Relaxed point defects in Ca2Ga2Se2S3 (P-3m1)

Each is one defect in a periodic cell, named by the atoms that it adds and removes. Nearby atoms may have rearranged, and its site needn't be the most stable one. Unless it was free, the lattice is the bulk crystal's, which may come from another functional.

S in place of one Ca atom (Ca13Ga14S22Se14, charge -2), loosely relaxed in r2SCAN+rVV10:
63
Lattice="7.8653 6.8116 0 -1.9663 10.2174 0 0 0 16.1385" pbc="T T T"
S -0.011 6.825 0.005
S 3.916 13.637 0.029
S 5.551 16.474 0.036
S 3.917 6.871 0.081
S 0.5 1.36 0.279
Ca 1.861 5.662 1.718
Ca 3.989 9.135 1.721
Ca -0.121 9.234 1.669
Ca 1.775 12.469 1.67
Ca 5.889 12.467 1.696
Ca 5.723 5.641 1.915
S -0.066 4.392 3.183
S 1.901 8.004 3.196
S 5.985 8.015 3.201
S 3.83 11.437 3.235
S 3.762 4.474 3.322
S -0.153 11.412 3.299
S 5.878 14.742 3.269
Ga -0.007 4.512 5.317
Ga 5.915 7.957 5.337
Ga 1.94 7.947 5.373
Ga -0.004 11.336 5.421
Ga 3.908 11.366 5.407
Ga 5.891 14.743 5.44
Ga 3.904 4.526 5.492
Se 3.901 9.082 6.424
Se -0.029 2.283 6.506
Se 1.918 5.695 6.464
Se 5.877 5.687 6.474
Se -0.015 9.049 6.506
Se 1.958 12.483 6.536
Se 5.88 12.471 6.46
Se 0.046 4.557 9.662
Se 3.956 4.591 9.672
Se 1.993 7.969 9.717
Se 5.913 7.98 9.676
Se 3.961 11.337 9.67
Se 0.025 11.361 9.69
Se 5.918 14.768 9.692
Ga 0.005 2.303 10.745
Ga 1.998 12.521 10.691
Ga 5.92 12.483 10.712
Ga 1.972 5.701 10.779
Ga 5.909 5.72 10.75
Ga 0.011 9.098 10.76
Ga 3.953 9.093 10.805
S 0.037 2.261 12.91
S 1.957 5.668 12.944
S 6.015 5.788 12.912
S 0.047 9.094 12.937
S 5.953 12.313 12.873
S 2.101 12.637 12.854
S 3.977 9.044 12.971
Ca 5.932 14.571 14.341
Ca 0.159 11.467 14.367
Ca 4.054 4.684 14.493
Ca 1.986 7.933 14.547
Ca 3.898 11.368 14.5
Ca 0.029 4.459 14.612
Ca 6.013 8.021 14.675
S 2.168 3.615 16.034
S 1.952 10.212 16.131
S 5.759 10.345 16.1

S in place of one Ca atom (Ca13Ga14S22Se14, charge +1, atomic moments summing to 0.7 μB), loosely relaxed in r2SCAN+rVV10:
63
Lattice="7.8653 6.8116 0 -1.9663 10.2174 0 0 0 16.1385" pbc="T T T"
S 1.963 3.39 0.013
S 1.953 10.193 0.001
Ca 5.942 5.626 1.52
Ca -0.027 9.019 1.529
Ca 3.966 9.087 1.55
Ca 1.962 5.64 1.585
Ca 5.869 12.416 1.579
Ca 1.928 12.512 1.559
S 0.023 2.084 2.519
S 3.96 4.587 3.188
S 1.997 7.972 3.175
S 6.174 7.967 3.24
S 3.851 11.327 3.189
S -0.23 11.353 3.238
S 5.908 14.725 3.178
S -0.01 4.639 3.324
Ga 2.003 7.99 5.348
Ga 5.918 14.806 5.348
Ga 3.938 4.617 5.359
Ga 3.968 11.415 5.355
Ga 0.025 4.686 5.515
Ga 5.977 8.03 5.55
Ga -0.011 11.428 5.547
Se 5.92 5.734 6.433
Se 0.018 9.127 6.428
Se 3.958 9.144 6.418
Se 1.979 12.56 6.425
Se 0.027 2.383 6.536
Se 2.011 5.773 6.494
Se 5.87 12.576 6.481
Se -0.008 4.537 9.667
Se 3.924 4.537 9.678
Se 1.953 7.948 9.677
Se 5.89 7.947 9.662
Se -0.009 11.346 9.655
Se 3.915 11.349 9.676
Se 5.887 14.761 9.673
Ga -0.016 2.268 10.725
Ga 1.944 5.679 10.732
Ga 5.877 5.686 10.733
Ga -0.022 9.087 10.734
Ga 3.913 9.082 10.733
Ga 1.937 12.488 10.734
Ga 5.878 12.49 10.723
S -0.003 2.24 12.897
S 1.923 5.641 12.906
S 5.877 5.662 12.906
S 3.943 9.028 12.907
S 0.003 9.083 12.908
S 1.948 12.448 12.908
S 5.91 12.428 12.894
Ca 3.903 4.511 14.426
Ca 1.958 7.915 14.42
Ca 3.935 11.307 14.426
Ca 5.894 14.712 14.391
Ca -0.012 4.469 14.491
Ca 5.928 7.93 14.479
Ca -0.034 11.348 14.485
S -0.009 6.764 16.119
S 3.934 6.794 16.136
S 5.887 10.188 16.134
S 3.919 13.584 16.1
S 5.903 16.939 16.084

S in place of one Ca atom (Ca13Ga14S22Se14, charge -1, atomic moments summing to 0.7 μB), loosely relaxed in r2SCAN+rVV10:
63
Lattice="7.8653 6.8116 0 -1.9663 10.2174 0 0 0 16.1385" pbc="T T T"
S -0.006 6.824 0.021
S 1.899 10.23 0.03
S 3.955 13.678 0.021
S 5.814 16.687 0.045
S 3.955 6.849 0.051
S 0.172 1.704 0.308
Ca 1.901 5.636 1.738
Ca 4.003 9.103 1.736
Ca 5.911 12.446 1.719
Ca 1.873 12.484 1.722
Ca 0.012 9.097 1.82
Ca 5.82 5.671 1.86
S -0.027 4.382 3.181
S 6.017 8.012 3.201
S -0.12 11.399 3.227
S 3.876 11.389 3.248
S 3.862 4.511 3.297
S 2.007 7.93 3.255
S 5.888 14.711 3.278
Ga -0.005 4.493 5.323
Ga 5.915 7.942 5.341
Ga 1.963 7.931 5.44
Ga -0.013 11.332 5.366
Ga 3.916 11.34 5.427
Ga 3.918 4.518 5.477
Ga 5.891 14.723 5.458
Se -0.011 2.255 6.49
Se 1.927 5.663 6.471
Se 5.883 5.676 6.476
Se -0.014 9.062 6.485
Se 3.926 9.068 6.465
Se 1.946 12.465 6.496
Se 5.89 12.452 6.468
Se 0.033 4.556 9.67
Se 3.951 4.576 9.69
Se 1.979 7.965 9.698
Se 5.907 7.973 9.669
Se 0.014 11.361 9.673
Se 3.944 11.357 9.677
Se 5.915 14.773 9.689
Ga 0.004 2.293 10.726
Ga 5.909 5.718 10.738
Ga 0.008 9.106 10.749
Ga 1.971 12.512 10.713
Ga 5.913 12.492 10.712
Ga 1.968 5.704 10.766
Ga 3.938 9.097 10.761
S 0.007 2.271 12.9
S 1.952 5.689 12.941
S 5.983 5.747 12.914
S 0.032 9.09 12.931
S 3.922 9.081 12.938
S 5.905 12.364 12.886
S 1.967 12.571 12.888
Ca 0.029 11.405 14.432
Ca 5.93 14.613 14.36
Ca 0.01 4.493 14.547
Ca 4.022 4.639 14.462
Ca 1.975 7.947 14.545
Ca 5.92 8.02 14.529
Ca 3.848 11.389 14.48
S 2.14 3.546 16.062
S 5.739 10.335 16.078

S in place of one Ga atom (Ca14Ga13S22Se14, charge +1), relaxed in r2SCAN+rVV10:
63
Lattice="7.8653 6.8116 0 -1.9663 10.2174 0 0 0 16.1385" pbc="T T T"
S 0 6.832 0.01
S 3.913 6.804 0.009
S 1.98 10.208 0.003
Ca -0.002 2.272 1.686
Ca 1.959 5.676 1.698
Ca 5.899 5.671 1.683
Ca -0.001 9.091 1.697
Ca 3.933 9.082 1.697
Ca 1.974 12.493 1.684
Ca 5.891 12.49 1.689
S -0.01 4.539 3.221
S 3.932 4.544 3.221
S 1.962 7.949 3.226
S 5.902 7.943 3.218
S 0.001 11.364 3.218
S 3.93 11.354 3.227
S 5.896 14.761 3.224
Ga 0.002 4.527 5.402
Ga 3.937 4.531 5.402
Ga 1.967 7.941 5.406
Ga 5.913 7.943 5.399
Ga -0.003 11.34 5.399
Ga 3.937 11.343 5.408
Ga 5.902 14.76 5.405
Se -0.003 2.267 6.472
Se 1.957 5.669 6.452
Se 5.888 5.681 6.459
Se -0.006 9.081 6.465
Se 3.933 9.073 6.456
Se 1.953 12.481 6.451
Se 5.897 12.49 6.451
Se 0.03 4.73 9.597
Se 5.751 7.877 9.621
Se 0.187 11.26 9.613
Se 3.937 4.501 9.679
Se 1.953 7.918 9.68
Se 4.001 11.356 9.678
Se 5.884 14.793 9.675
S -0.021 2.262 10.73
Ga 5.857 5.644 10.738
Ga 1.995 5.678 10.743
Ga 0.012 9.051 10.733
Ga 3.893 9.091 10.73
Ga 2.032 12.46 10.737
Ga 5.919 12.544 10.736
S -0.027 2.266 12.67
S 1.949 5.633 12.921
S 5.919 5.715 12.917
S -0.018 9.12 12.914
S 3.965 9.072 12.911
S 1.936 12.488 12.916
S 5.936 12.453 12.916
Ca 3.945 4.54 14.472
Ca 0.004 4.609 14.548
Ca 1.962 7.944 14.456
Ca 5.832 7.912 14.542
Ca 0.06 11.321 14.533
Ca 3.931 11.356 14.461
Ca 5.899 14.752 14.465
S 0 0.018 16.103
S 1.955 3.396 16.109
S 5.911 10.209 16.107
S 3.938 13.621 16.13

Se in place of one Ca atom (Ca13Ga14S21Se15, charge -2), relaxed in r2SCAN+rVV10:
63
Lattice="7.8653 6.8116 0 -1.9663 10.2174 0 0 0 16.1385" pbc="T T T"
S 0.034 6.817 0.004
S 3.954 13.635 0.001
Ca 5.989 5.794 1.605
Ca 3.987 9.099 1.636
Ca -0.054 9.177 1.649
Ca 1.922 12.494 1.649
Ca 1.972 5.616 1.666
Ca 5.958 12.4 1.657
Se 6.635 8.541 2.203
S 4.002 4.521 3.202
S 1.921 7.974 3.178
S -0.012 11.411 3.223
S 3.939 11.351 3.232
S 5.882 14.751 3.213
S 0.062 4.572 3.265
S 5.398 7.568 3.722
Ga 0.087 11.341 5.345
Ga 0.063 4.633 5.387
Ga 3.988 4.553 5.378
Ga 2.004 7.98 5.353
Ga 3.971 11.374 5.404
Ga 5.917 14.783 5.388
Ga 5.956 7.981 5.811
Se 0.016 9.08 6.445
Se 0.113 2.342 6.515
Se 2.047 5.734 6.456
Se 1.997 12.517 6.457
Se 5.922 12.517 6.465
Se 5.927 5.575 6.609
Se 3.845 9.173 6.587
Se 0.029 4.563 9.645
Se 0.014 11.358 9.637
Se 3.94 4.568 9.67
Se 1.974 7.958 9.66
Se 5.916 7.976 9.672
Se 3.943 11.372 9.667
Se 5.921 14.79 9.659
Ga 0.023 2.299 10.721
Ga 1.965 5.704 10.74
Ga 5.903 5.699 10.731
Ga 0.013 9.103 10.733
Ga 3.922 9.102 10.736
Ga 1.956 12.511 10.701
Ga 5.911 12.518 10.696
S 0.02 2.281 12.883
S 1.984 5.695 12.904
S 5.93 5.704 12.894
S 0.031 9.092 12.894
S 3.953 9.069 12.899
S 5.933 12.43 12.854
S 1.944 12.528 12.866
Ca 3.898 11.392 14.425
Ca 5.924 14.681 14.421
Ca 0.043 4.528 14.508
Ca 3.965 4.562 14.482
Ca 1.977 7.957 14.486
Ca 5.953 7.98 14.536
Ca -0.001 11.377 14.494
S -1.89 10.075 15.913
S 5.835 10.35 15.915
S 2.039 3.434 16.061
S 3.923 6.821 16.111
S 1.975 10.226 16.114

Se in place of one Ca atom (Ca13Ga14S21Se15, charge +1, atomic moments summing to 0.7 μB), relaxed in r2SCAN+rVV10:
63
Lattice="7.8653 6.8116 0 -1.9663 10.2174 0 0 0 16.1385" pbc="T T T"
S -0.012 6.759 0.011
S 3.914 6.759 0.017
S 1.981 10.197 0.016
S 6.027 10.1 0.141
S 1.816 3.283 0.158
Ca 5.931 5.663 1.614
Ca -0.03 9.07 1.613
Ca 1.938 5.672 1.699
Ca 3.923 9.053 1.662
Ca 1.972 12.486 1.678
Ca 5.892 12.466 1.693
Se 0.004 2.316 1.788
S 6.085 8.049 3.124
S -0.19 11.459 3.12
S 3.951 4.589 3.207
S 1.951 7.98 3.217
S 3.9 11.329 3.223
S 5.899 14.759 3.208
S -0.015 4.636 3.346
Ga 3.927 4.634 5.387
Ga 1.975 8.022 5.397
Ga 5.964 8.067 5.371
Ga 3.938 11.424 5.4
Ga -0.065 11.475 5.371
Ga 5.889 14.838 5.385
Ga -0.011 4.676 5.527
Se 5.892 5.798 6.408
Se 3.963 9.146 6.414
Se -0.014 9.196 6.401
Se 1.923 12.562 6.398
Se -0.007 2.361 6.503
Se 1.986 5.785 6.503
Se 5.84 12.604 6.504
Se -0.002 4.518 9.701
Se 3.928 4.513 9.698
Se 1.964 7.933 9.71
Se 5.897 7.937 9.695
Se 0.001 11.335 9.689
Se 3.917 11.33 9.71
Se 5.89 14.739 9.685
Ga 5.881 5.668 10.739
Ga -0.02 9.071 10.743
Ga 5.883 12.473 10.738
Ga -0.006 2.248 10.753
Ga 1.954 5.661 10.751
Ga 3.924 9.066 10.768
Ga 1.943 12.473 10.766
S -0.001 2.231 12.935
S 1.958 5.626 12.938
S 5.88 5.612 12.919
S 0.002 9.025 12.92
S 5.892 12.39 12.921
S 3.942 9.029 12.953
S 1.948 12.439 12.954
Ca 5.896 14.667 14.418
Ca -0.003 4.493 14.476
Ca 3.928 4.503 14.463
Ca 1.958 7.903 14.474
Ca 5.917 7.868 14.468
Ca -0.028 11.275 14.47
Ca 3.918 11.304 14.464
S 3.914 13.564 16.137
S 5.896 16.893 16.055

Se in place of one Ca atom (Ca13Ga14S21Se15, charge -1, atomic moments summing to 0.7 μB), relaxed in r2SCAN+rVV10:
63
Lattice="7.8653 6.8116 0 -1.9663 10.2174 0 0 0 16.1385" pbc="T T T"
S 0.014 6.821 0.016
Ca 5.919 5.716 1.58
Ca 3.956 9.08 1.597
Ca 1.921 5.584 1.681
Ca -0.019 9.148 1.678
Ca 1.894 12.493 1.667
Ca 5.924 12.462 1.678
Se 6.833 8.508 1.924
S 3.985 4.554 3.214
S 1.962 7.937 3.193
S 3.92 11.326 3.211
S -0.069 11.406 3.238
S 5.868 14.789 3.213
S -0.025 4.476 3.256
S 5.591 7.784 3.567
Ga 0.047 4.611 5.388
Ga 3.976 4.565 5.391
Ga 2.001 7.967 5.372
Ga 0.085 11.343 5.37
Ga 3.971 11.373 5.389
Ga 5.926 14.788 5.392
Ga 6.011 8.017 5.757
Se 2.023 5.723 6.46
Se 0.027 9.079 6.458
Se 3.897 9.145 6.536
Se 2.008 12.521 6.456
Se 5.91 12.524 6.455
Se 0.13 2.35 6.561
Se 5.932 5.642 6.555
Se 0.029 4.561 9.675
Se 3.952 4.566 9.671
Se 1.98 7.969 9.674
Se 5.919 7.967 9.678
Se 0.02 11.361 9.66
Se 3.956 11.366 9.678
Se 5.919 14.779 9.676
Ga 0.021 2.293 10.735
Ga 1.978 5.707 10.738
Ga 5.908 5.698 10.742
Ga 0.01 9.104 10.742
Ga 3.936 9.099 10.742
Ga 1.971 12.511 10.709
Ga 5.916 12.512 10.726
S 0.009 2.283 12.903
S 1.974 5.696 12.906
S 5.92 5.691 12.912
S 0.015 9.099 12.91
S 3.941 9.072 12.913
S 5.928 12.437 12.892
S 1.947 12.517 12.878
Ca 3.891 11.382 14.428
Ca 5.916 14.694 14.432
Ca 0.044 4.531 14.51
Ca 3.94 4.551 14.471
Ca 1.96 7.953 14.481
Ca 5.926 7.967 14.501
Ca 0.001 11.385 14.491
S -1.907 10.108 15.985
S 5.838 10.329 15.996
S 2.019 3.424 16.077
S 3.907 6.81 16.118
S 1.969 10.223 16.127
S 3.936 13.622 16.137

Se in place of one Ga atom (Ca14Ga13S21Se15, charge +1), relaxed in r2SCAN+rVV10:
63
Lattice="7.8653 6.8116 0 -1.9663 10.2174 0 0 0 16.1385" pbc="T T T"
S -0.001 6.825 0.009
S 3.921 6.807 0.007
S 1.976 10.211 0.003
Ca -0.002 2.271 1.685
Ca 1.961 5.676 1.694
Ca 5.9 5.672 1.683
Ca -0.002 9.089 1.694
Ca 3.933 9.083 1.695
Ca 1.973 12.493 1.684
Ca 5.892 12.489 1.688
S -0.008 4.539 3.221
S 3.932 4.544 3.22
S 1.962 7.949 3.223
S 5.902 7.944 3.219
S 0 11.363 3.218
S 3.93 11.355 3.227
S 5.896 14.759 3.222
Ga 0.002 4.527 5.4
Ga 3.936 4.53 5.398
Ga 1.968 7.94 5.401
Ga 5.912 7.942 5.399
Ga -0.003 11.339 5.398
Ga 3.937 11.342 5.405
Ga 5.901 14.76 5.401
Se 1.958 5.67 6.449
Se 1.953 12.481 6.447
Se 5.896 12.49 6.447
Se -0.003 2.267 6.477
Se 5.887 5.678 6.456
Se -0.006 9.079 6.461
Se 3.931 9.073 6.453
Se 0.037 4.791 9.587
Se 5.688 7.851 9.6
Se 0.235 11.226 9.601
Se 3.936 4.493 9.679
Se 1.949 7.923 9.675
Se 4.006 11.358 9.676
Se 5.875 14.797 9.676
Se -0.008 2.263 10.642
Ga 5.849 5.634 10.747
Ga 0.007 9.025 10.747
Ga 3.87 9.102 10.741
Ga 2.049 12.463 10.747
Ga 5.905 12.556 10.745
Ga 2.02 5.696 10.755
S -0.01 2.267 12.759
S 1.957 5.644 12.925
S 5.912 5.705 12.919
S -0.013 9.107 12.92
S 3.951 9.077 12.915
S 1.947 12.487 12.92
S 5.928 12.463 12.918
Ca 3.943 4.539 14.48
Ca 0.004 4.595 14.535
Ca 1.963 7.944 14.469
Ca 5.845 7.92 14.526
Ca 0.049 11.327 14.522
Ca 3.933 11.356 14.471
Ca 5.898 14.753 14.473
S 0 0.016 16.108
S 1.956 3.397 16.115
S 5.91 10.209 16.112
S 3.937 13.622 16.133

Ca in place of one S atom (Ca15Ga14S20Se14, charge +2), loosely relaxed in r2SCAN+rVV10:
63
Lattice="7.8653 6.8116 0 -1.9663 10.2174 0 0 0 16.1385" pbc="T T T"
S 2.005 3.409 0.027
S -0.009 6.907 0.04
S 5.88 10.211 0.03
Ca 5.894 5.66 1.676
Ca 0.004 9.123 1.745
Ca 2.012 12.486 1.718
Ca 5.869 12.517 1.747
Ca 0.001 2.257 1.757
Ca 1.972 5.69 1.777
Ca 3.915 9.064 1.754
S -0.024 4.543 3.224
S 3.954 4.536 3.22
S 5.897 7.911 3.221
S 3.94 11.339 3.243
S 0.027 11.387 3.24
S 5.89 14.789 3.219
S 1.945 7.958 3.255
Ga 0.001 4.498 5.412
Ga 3.946 4.503 5.407
Ga 1.968 7.922 5.44
Ga 5.914 7.907 5.413
Ga 0.003 11.323 5.431
Ga 3.938 11.319 5.431
Ga 5.897 14.734 5.407
Se 1.959 5.638 6.449
Se -0.007 2.243 6.472
Se 5.891 5.641 6.459
Se -0.016 9.051 6.464
Se 3.94 9.052 6.456
Se 1.965 12.466 6.457
Se 5.902 12.47 6.454
Se 5.754 7.784 9.532
Se 3.852 4.345 9.619
Se 2.061 7.86 9.613
Se 0.151 11.197 9.567
Se 5.881 14.793 9.647
Se -0.026 4.496 9.72
Se 3.989 11.297 9.661
Ga 1.963 5.634 10.577
Ga 5.661 5.596 10.56
Ga 0.178 8.992 10.568
Ga 5.883 12.552 10.584
Ga 4.025 9.011 10.679
Ga 1.957 12.298 10.705
Ca -0.016 0.727 11.54
Ga -0.047 3.748 12.134
S 1.784 5.475 12.821
S 5.961 5.794 12.8
S -0.082 9.221 12.807
S 6.087 12.308 12.831
S 3.967 9.009 12.884
S 1.959 12.493 12.898
Ca 3.949 4.55 14.441
Ca 1.922 7.943 14.43
Ca 3.944 11.325 14.439
Ca 5.902 14.733 14.441
Ca 5.783 7.946 14.632
Ca 0.128 11.369 14.622
Ca 0.009 4.632 14.868
S 0.005 0.031 16.043
S 3.872 6.79 16.12
S 2.004 10.188 16.132
S 3.95 13.619 16.065

Ca in place of one S atom (Ca15Ga14S20Se14, charge +4), loosely relaxed in r2SCAN+rVV10:
63
Lattice="7.8653 6.8116 0 -1.9663 10.2174 0 0 0 16.1385" pbc="T T T"
S 3.853 6.755 0.043
S 7.821 6.792 0.042
S 5.865 10.188 0.037
S -0.035 6.898 0.093
S 2.015 10.144 0.092
Ca -0.041 2.248 1.767
Ca 5.856 5.626 1.753
Ca 1.92 5.669 1.793
Ca 3.918 9.026 1.811
Ca -0.021 9.085 1.84
Ca 1.965 12.472 1.755
Ca 5.835 12.49 1.772
S -0.06 4.51 3.295
S 3.889 4.514 3.275
S 1.939 7.921 3.332
S 5.905 7.897 3.311
S 3.897 11.32 3.286
S -0.03 11.39 3.307
S 5.859 14.744 3.289
Ga 3.903 4.478 5.447
Ga -0.015 4.735 5.448
Ga 5.707 7.813 5.463
Ga 1.945 7.923 5.504
Ga 0.172 11.218 5.455
Ga 3.953 11.339 5.455
Ga 5.866 14.762 5.458
Se -0.024 2.252 6.361
Se 5.847 5.613 6.536
Se 1.97 5.659 6.547
Se 3.891 9.086 6.532
Se 1.979 12.46 6.544
Se 5.868 12.506 6.541
Se -0.033 9.044 6.56
Ga -0.067 2.246 8.79
Se 0.039 4.613 9.618
Se 3.997 4.571 9.643
Se 5.798 7.892 9.571
Se 0.042 11.341 9.641
Se 4.002 11.368 9.636
Se 1.982 8.048 9.669
Se 5.93 14.747 9.661
Ga 2.099 5.845 10.638
Ga 2.126 12.53 10.636
Ga 5.98 5.682 10.742
Ga 5.893 12.512 10.746
Ga -0.047 9.055 10.766
Ga 3.961 9.145 10.753
Ca 1.203 2.991 11.831
S 1.812 5.498 12.828
S 1.723 12.459 12.829
S 5.895 5.746 12.913
S 3.989 9.034 12.922
S -0.071 9.188 12.939
S 5.952 12.325 12.917
Ca 3.924 4.53 14.504
Ca 1.936 7.92 14.495
Ca 3.891 11.319 14.51
Ca 5.852 14.73 14.493
Ca 5.779 7.875 14.678
Ca -0.089 4.707 14.807
Ca 0.089 11.189 14.801
S 1.908 3.369 16.09
S 3.89 13.592 16.124

Ca in place of one S atom (Ca15Ga14S20Se14, charge +3, atomic moments summing to 0.7 μB), relaxed in r2SCAN+rVV10:
63
Lattice="7.8653 6.8116 0 -1.9663 10.2174 0 0 0 16.1385" pbc="T T T"
S 3.849 6.762 0.048
S 7.815 6.803 0.041
S 5.867 10.187 0.035
S 3.887 13.593 0.006
S -0.037 6.882 0.092
S 2 10.15 0.09
Ca 5.852 5.629 1.738
Ca 1.961 12.472 1.75
Ca -0.045 2.251 1.764
Ca 1.922 5.67 1.78
Ca 3.908 9.036 1.788
Ca -0.028 9.081 1.816
Ca 5.835 12.49 1.758
S -0.059 4.526 3.274
S 3.888 4.515 3.268
S 1.934 7.926 3.314
S 5.88 7.893 3.277
S 3.9 11.322 3.276
S -0.026 11.379 3.286
S 5.854 14.748 3.278
Ga 3.908 4.493 5.444
Ga -0.018 4.686 5.438
Ga 5.739 7.832 5.44
Ga 0.127 11.248 5.447
Ga 3.94 11.336 5.45
Ga 1.946 7.928 5.49
Ga 5.864 14.761 5.452
Se -0.042 2.25 6.324
Se 5.85 5.627 6.531
Se 1.963 5.66 6.526
Se -0.036 9.052 6.538
Se 3.899 9.082 6.52
Se 1.969 12.468 6.529
Se 5.868 12.501 6.52
Ga -0.125 2.166 8.858
Se 0.072 4.758 9.607
Se 5.603 7.777 9.561
Se 0.217 11.278 9.633
Se 3.95 4.491 9.713
Se 1.955 8.087 9.71
Se 4.134 11.356 9.679
Se 5.904 14.8 9.716
Ga 2.048 5.887 10.647
Ga 2.207 12.411 10.667
Ga 5.893 5.658 10.765
Ga -0.04 9.103 10.786
Ga 3.961 9.123 10.772
Ga 5.994 12.56 10.776
Ca 1.344 3.033 11.661
S 1.826 5.498 12.857
S 5.879 5.731 12.949
S 1.759 12.449 12.875
S 3.964 9.047 12.953
S -0.084 9.184 12.972
S 5.944 12.358 12.956
Ca 3.919 4.527 14.514
Ca 1.924 7.917 14.488
Ca 3.889 11.329 14.513
Ca 5.846 14.733 14.502
Ca 5.768 7.875 14.663
Ca -0.079 4.69 14.779
Ca 0.081 11.208 14.783
S 1.909 3.372 16.118

Ca in place of one Se atom (Ca15Ga14S21Se13, charge +2), relaxed in r2SCAN+rVV10:
63
Lattice="7.8653 6.8116 0 -1.9663 10.2174 0 0 0 16.1385" pbc="T T T"
S 0.032 6.811 0.007
S 3.952 6.771 0.007
S 2.012 10.184 0.008
S 5.932 10.177 0
Ca 0.102 2.196 1.576
Ca 1.994 5.647 1.647
Ca 5.95 5.63 1.636
Ca 5.912 12.457 1.617
Ca 3.959 9.05 1.651
Ca 0.048 9.059 1.705
Ca 2.003 12.478 1.686
S 0.01 4.428 3.163
S 3.976 4.574 3.24
S 6.006 7.959 3.2
S 0.061 11.324 3.204
S 3.985 11.308 3.198
S 5.927 14.694 3.237
S 2.018 7.875 3.305
Ga -0.009 5.177 5.132
Ga 5.204 7.587 5.114
Ga 1.587 1.441 5.347
Ga 3.881 4.401 5.401
Ga 3.901 11.398 5.354
Ga 5.868 14.88 5.396
Ga 1.786 8.066 5.465
Se 5.914 12.513 6.436
Se 1.904 5.631 6.473
Se 5.801 5.699 6.471
Se -0.119 9.118 6.503
Se 3.861 9.071 6.462
Se 2.004 12.472 6.463
Ca 0.059 2.348 7.746
Se 3.982 4.57 9.635
Se 1.988 7.955 9.635
Se 3.927 11.363 9.623
Se 5.914 14.73 9.622
Se 5.975 7.998 9.746
Se 0.032 4.51 9.797
Se -0.03 11.381 9.76
Ga 5.952 5.634 10.733
Ga -0.007 8.998 10.736
Ga 3.876 9.15 10.743
Ga 5.822 12.507 10.746
Ga 2.01 12.556 10.728
Ga 2.082 5.734 10.752
Ga 0.012 2.285 10.968
S 1.989 5.649 12.905
S 5.933 5.661 12.891
S 3.978 9.043 12.896
S 0.028 9.057 12.894
S 5.933 12.445 12.9
S 2.006 12.457 12.886
S 0.038 2.246 13.089
Ca 3.967 4.511 14.453
Ca 0.031 4.553 14.519
Ca 1.998 7.924 14.471
Ca 5.905 7.895 14.511
Ca 0.079 11.304 14.502
Ca 3.967 11.315 14.471
Ca 5.927 14.724 14.456
S 2.022 3.391 16.122
S -1.922 10.158 16.123
S 3.959 13.595 16.11

Ca in place of one Se atom (Ca15Ga14S21Se13, charge +4), loosely relaxed in r2SCAN+rVV10:
63
Lattice="7.8653 6.8116 0 -1.9663 10.2174 0 0 0 16.1385" pbc="T T T"
S 1.991 3.526 0.031
S 3.927 6.917 0.015
S 1.976 10.306 0.056
Ca -0.005 2.301 1.517
Ca 1.964 5.846 1.535
Ca 5.862 12.578 1.543
Ca 5.947 5.784 1.559
Ca -0.069 9.219 1.589
Ca 3.986 9.172 1.64
Ca 1.958 12.58 1.636
S 0.045 4.616 3.001
S 3.957 11.43 3.227
S 5.89 14.772 3.237
S 6.009 8.059 3.286
S -0.085 11.55 3.304
S 3.932 5.041 3.542
S 1.843 8.329 3.609
Ga 5.095 6.755 4.742
Ga 0.86 10.223 4.72
Ga 0.044 4.9 5.067
Ga 4.134 10.793 5.305
Ga 5.88 14.549 5.385
Ga 4.003 3.859 5.475
Ga 1.931 7.552 5.762
Se 2.074 11.787 6.348
Se 4.091 8.472 6.394
Se 1.928 5.097 6.547
Se 5.851 5.182 6.523
Se 6.011 11.979 6.462
Se -0.069 8.746 6.568
Ca -0.122 2.734 7.774
Se 3.938 4.715 9.621
Se 1.974 8.093 9.615
Se 3.901 11.521 9.606
Se 5.892 14.855 9.614
Se 5.957 8.159 9.719
Se -0.088 11.55 9.669
Se 0.003 4.679 9.875
Ga 5.927 5.77 10.692
Ga -0.03 9.156 10.693
Ga 3.858 9.306 10.709
Ga 1.953 12.687 10.692
Ga 2.069 5.896 10.767
Ga 5.775 12.656 10.765
Ga -0.003 2.404 10.964
S 1.962 5.799 12.918
S 5.882 5.799 12.85
S -0.01 9.216 12.852
S 3.928 9.196 12.866
S 1.956 12.593 12.854
S 5.883 12.579 12.917
S 0.014 2.375 13.085
Ca 3.931 4.638 14.418
Ca 5.851 8.037 14.437
Ca 1.955 8.083 14.424
Ca 3.913 11.45 14.437
Ca 5.883 14.87 14.391
Ca -0.003 4.688 14.484
Ca 0.056 11.441 14.467
S -0.005 0.077 16.076
S -0.006 6.96 16.13
S 5.89 10.297 16.114
S 3.897 13.727 16.132

Ca in place of one Se atom (Ca15Ga14S21Se13, charge -2), relaxed in r2SCAN+rVV10:
63
Lattice="7.8653 6.8116 0 -1.9663 10.2174 0 0 0 16.1385" pbc="T T T"
Ca 0 2.268 1.715
Ca 1.978 5.67 1.733
Ca 5.91 5.68 1.738
Ca 0 9.072 1.734
Ca 3.938 9.082 1.746
Ca 1.975 12.496 1.727
Ca 5.889 12.487 1.725
S 3.953 4.543 3.226
S 0 4.567 3.152
S 1.965 7.938 3.216
S 5.891 7.944 3.191
S 0.024 11.34 3.154
S 3.926 11.358 3.224
S 5.897 14.745 3.223
Ga 0.013 4.11 5.371
Ga 1.945 7.932 5.441
Ga 6.193 8.227 5.432
Ga -0.374 11.53 5.378
Ga 3.991 4.547 5.458
Ga 3.883 11.379 5.454
Ga 5.882 14.712 5.455
Se 2.061 5.702 6.427
Se 5.928 5.658 6.437
Se -0.031 8.981 6.43
Se 3.82 9.138 6.426
Se 1.933 12.499 6.404
Se 5.857 12.472 6.404
Ca 0.037 2.306 7.584
Se 3.967 4.556 9.594
Se 1.967 7.938 9.603
Se 3.912 11.348 9.589
Se 5.899 14.726 9.589
Se 0.024 4.486 9.748
Se 5.944 7.983 9.736
Se -0.045 11.359 9.734
Ga 5.926 5.618 10.695
Ga 2.047 5.697 10.709
Ga -0.022 8.986 10.707
Ga 3.863 9.12 10.706
Ga 1.995 12.527 10.693
Ga 5.825 12.478 10.697
Ga 0.001 2.257 10.903
S 1.97 5.671 12.884
S 5.905 5.682 12.872
S 0.009 9.084 12.882
S 3.941 9.078 12.883
S 1.969 12.489 12.873
S 5.909 12.482 12.875
S 0.007 2.266 13.043
Ca 3.937 4.538 14.481
Ca 0.004 4.566 14.523
Ca 1.973 7.943 14.488
Ca 5.878 7.931 14.522
Ca 0.034 11.337 14.52
Ca 3.939 11.353 14.479
Ca 5.902 14.759 14.477
S 1.984 3.409 16.101
S 0.002 6.823 16.104
S 3.93 6.802 16.112
S -1.962 10.201 16.102
S 1.985 10.209 16.107
S 5.888 10.222 16.102
S 3.937 13.627 16.092
